Relaxed structures: I4/mmm Sr2ZnN2(001) on Ibam Na3AgO2(001)

4 cells of Sr2ZnN2(001) on 1 of Na3AgO2(001), with [1-10] along [100]; the film is strained by −0.6% and −0.8% in the plane and +0.5% along its normal. The learned potential PET-MAD placed the film on the substrate, for up to three pairs of terminations. DFT then relaxed up to 6 Å on each side of the interface, with the rest of the substrate held and the rest of the film rigid, and the same atoms of each slab alone.

The interface (16 Ag, 32 N, 48 Na, 32 O, 32 Sr and 16 Zn atoms), relaxed in r2SCAN+rVV10:
176
Lattice="5.3975 0 0 0 10.7751 0 0 0 61.44" pbc="T T F"
Na 2.694 5.378 6.845
Na 4.886 2.129 6.983
Na 0.509 8.637 6.982
Ag 5.396 5.383 8.012
Ag 2.698 10.773 7.973
O 1.22 1.415 8.145
O 3.953 3.946 8.062
O 1.44 6.82 8.06
O 4.177 9.36 8.147
Na 2.716 2.579 9.401
Na 2.684 8.188 9.397
Na 0.001 -0.001 9.483
Na 0.059 2.81 9.584
Na 2.7 5.384 9.59
Na 5.339 7.962 9.585
Ag 2.699 10.772 10.939
O 4.175 1.472 10.954
O 1.499 3.943 10.971
Ag 0 5.388 10.975
O 3.898 6.83 10.972
O 1.221 9.299 10.952
Na 0 0 12.413
Na 2.699 2.587 12.413
Na 0 2.801 12.413
Na 2.699 5.388 12.413
Na 0 7.974 12.413
Na 2.699 8.189 12.413
Ag 2.699 0 13.871
O 1.212 1.462 13.871
O 3.911 3.925 13.871
Ag 0 5.388 13.871
O 1.487 6.85 13.871
O 4.186 9.313 13.871
Na 0 0 15.329
Na 2.699 2.587 15.329
Na 0 2.801 15.329
Na 2.699 5.388 15.329
Na 0 7.974 15.329
Na 2.699 8.189 15.329
Ag 2.699 0 16.787
O 4.186 1.462 16.787
O 1.487 3.925 16.787
Ag 0 5.388 16.787
O 3.911 6.85 16.787
O 1.212 9.313 16.787
Na 0 0 18.245
Na 2.699 2.587 18.245
Na 0 2.801 18.245
Na 2.699 5.388 18.245
Na 0 7.974 18.245
Na 2.699 8.189 18.245
Ag 2.699 0 19.703
O 1.212 1.462 19.703
O 3.911 3.925 19.703
Ag 0 5.388 19.703
O 1.487 6.85 19.703
O 4.186 9.313 19.703
Na 0 0 21.161
Na 2.699 2.587 21.161
Na 0 2.801 21.161
Na 2.699 5.388 21.161
Na 0 7.974 21.161
Na 2.699 8.189 21.161
Ag 2.699 0 22.619
O 4.186 1.462 22.619
O 1.487 3.925 22.619
Ag 0 5.388 22.619
O 3.911 6.85 22.619
O 1.212 9.313 22.619
Na 0 0 24.077
Na 2.699 2.587 24.077
Na 0 2.801 24.077
Na 2.699 5.388 24.077
Na 0 7.974 24.077
Na 2.699 8.189 24.077
Ag 2.715 0.022 25.526
Ag 5.378 5.381 25.543
O 4.204 9.316 25.536
O 1.215 1.471 25.579
O 3.873 3.934 25.555
O 1.495 6.829 25.555
Na 0.011 7.895 26.946
Na 2.733 8.206 26.91
Na 5.31 2.821 26.951
Na 0.025 10.741 26.976
Na 2.703 2.609 27.129
Na 2.634 5.326 27.096
O 4.196 1.325 28.447
Ag 2.684 10.715 28.399
O 1.311 3.904 28.465
Ag 5.214 5.331 28.496
O 3.921 6.965 28.531
O 1.242 9.24 28.459
Na 0.847 1.839 29.278
Na 1.81 7.172 29.295
Na 4.585 9.052 29.343
Sr 4.011 1.503 31.099
Sr 1.484 4.177 31.076
Sr 4.174 6.708 31.263
Sr 1.476 9.595 31.287
N 1.401 1.463 31.445
N 4.145 4.129 31.519
N 1.444 6.845 31.481
N 4.131 9.529 31.497
Zn 1.404 1.477 33.266
Zn 4.155 4.118 33.328
Zn 1.444 6.837 33.297
Zn 4.142 9.531 33.309
N 1.434 1.45 35.087
N 1.444 6.842 35.112
N 4.141 9.53 35.126
N 4.144 4.141 35.151
Sr 4.134 1.453 35.301
Sr 1.444 4.143 35.3
Sr 4.141 6.832 35.32
Sr 1.441 9.535 35.323
Sr 1.441 1.451 37.659
Sr 4.14 4.145 37.659
Sr 1.441 6.838 37.659
Sr 4.14 9.532 37.659
N 4.141 1.45 37.864
N 1.442 4.143 37.864
N 4.141 6.837 37.864
N 1.442 9.531 37.864
Zn 4.14 1.451 39.691
Zn 1.441 4.144 39.691
Zn 4.14 6.838 39.691
Zn 1.441 9.532 39.691
N 4.141 1.451 41.519
N 1.443 4.145 41.519
N 4.141 6.839 41.519
N 1.443 9.533 41.519
Sr 1.442 1.452 41.723
Sr 4.141 4.146 41.723
Sr 1.442 6.839 41.723
Sr 4.141 9.533 41.723
Sr 4.14 1.451 44.082
Sr 1.441 4.145 44.082
Sr 4.14 6.838 44.082
Sr 1.441 9.532 44.082
N 1.442 1.45 44.286
N 4.141 4.143 44.286
N 1.442 6.837 44.286
N 4.141 9.531 44.286
Zn 1.441 1.451 46.114
Zn 4.14 4.144 46.114
Zn 1.441 6.838 46.114
Zn 4.14 9.532 46.114
N 1.443 1.451 47.942
N 4.141 4.145 47.942
N 1.443 6.839 47.942
N 4.141 9.533 47.942
Sr 4.141 1.452 48.146
Sr 1.442 4.146 48.146
Sr 4.141 6.839 48.146
Sr 1.442 9.533 48.146
Sr 1.438 1.45 50.499
Sr 4.136 4.144 50.499
Sr 1.438 6.838 50.499
Sr 4.136 9.532 50.499
N 4.14 1.449 50.686
N 1.441 4.142 50.686
N 4.14 6.836 50.686
N 1.441 9.53 50.686
Zn 4.142 1.452 52.51
Zn 1.443 4.146 52.51
Zn 4.142 6.839 52.51
Zn 1.443 9.533 52.51
N 4.146 1.453 54.33
N 1.447 4.147 54.33
N 4.146 6.84 54.33
N 1.447 9.534 54.33
Sr 1.448 1.455 54.63
Sr 4.147 4.149 54.63
Sr 1.448 6.842 54.63
Sr 4.147 9.536 54.63

The strained slab of I4/mmm Sr2ZnN2(001) alone (32 N, 32 Sr and 16 Zn atoms), relaxed in r2SCAN+rVV10:
80
Lattice="5.3975 0 0 0 10.7751 0 0 0 38.4" pbc="T T F"
Sr 4.142 1.447 7.517
Sr 1.442 4.141 7.517
Sr 4.142 6.835 7.517
Sr 1.443 9.529 7.517
N 1.442 1.447 7.759
N 4.141 4.141 7.759
N 1.442 6.835 7.759
N 4.141 9.529 7.759
Zn 1.44 1.444 9.583
Zn 4.139 4.138 9.584
Zn 1.44 6.832 9.583
Zn 4.139 9.525 9.584
N 1.439 1.44 11.405
N 4.137 4.134 11.405
N 1.439 6.828 11.405
N 4.138 9.522 11.405
Sr 4.139 1.441 11.613
Sr 1.44 4.135 11.614
Sr 4.138 6.829 11.614
Sr 1.44 9.522 11.614
Sr 1.44 1.441 13.955
Sr 4.138 4.135 13.955
Sr 1.44 6.829 13.955
Sr 4.138 9.523 13.955
N 4.139 1.44 14.159
N 1.44 4.134 14.159
N 4.139 6.828 14.159
N 1.44 9.522 14.159
Zn 4.138 1.441 15.987
Zn 1.439 4.135 15.987
Zn 4.138 6.829 15.987
Zn 1.439 9.523 15.987
N 4.14 1.442 17.815
N 1.441 4.136 17.815
N 4.14 6.83 17.815
N 1.441 9.523 17.815
Sr 1.441 1.442 18.019
Sr 4.139 4.136 18.019
Sr 1.441 6.83 18.019
Sr 4.139 9.524 18.019
Sr 4.138 1.441 20.378
Sr 1.44 4.135 20.378
Sr 4.138 6.829 20.378
Sr 1.44 9.523 20.378
N 1.44 1.44 20.582
N 4.139 4.134 20.582
N 1.44 6.828 20.582
N 4.139 9.522 20.582
Zn 1.439 1.441 22.41
Zn 4.138 4.135 22.41
Zn 1.439 6.829 22.41
Zn 4.138 9.523 22.41
N 1.441 1.442 24.238
N 4.14 4.136 24.238
N 1.441 6.83 24.238
N 4.14 9.523 24.238
Sr 4.139 1.442 24.441
Sr 1.441 4.136 24.441
Sr 4.139 6.83 24.441
Sr 1.441 9.524 24.441
Sr 1.436 1.441 26.795
Sr 4.135 4.135 26.795
Sr 1.436 6.829 26.795
Sr 4.135 9.522 26.795
N 4.138 1.439 26.982
N 1.439 4.133 26.982
N 4.138 6.827 26.982
N 1.439 9.521 26.982
Zn 4.141 1.442 28.806
Zn 1.442 4.136 28.806
Zn 4.141 6.83 28.806
Zn 1.442 9.524 28.806
N 4.144 1.443 30.626
N 1.445 4.137 30.626
N 4.144 6.831 30.626
N 1.445 9.525 30.626
Sr 1.446 1.445 30.926
Sr 4.145 4.139 30.926
Sr 1.446 6.833 30.926
Sr 4.145 9.527 30.926
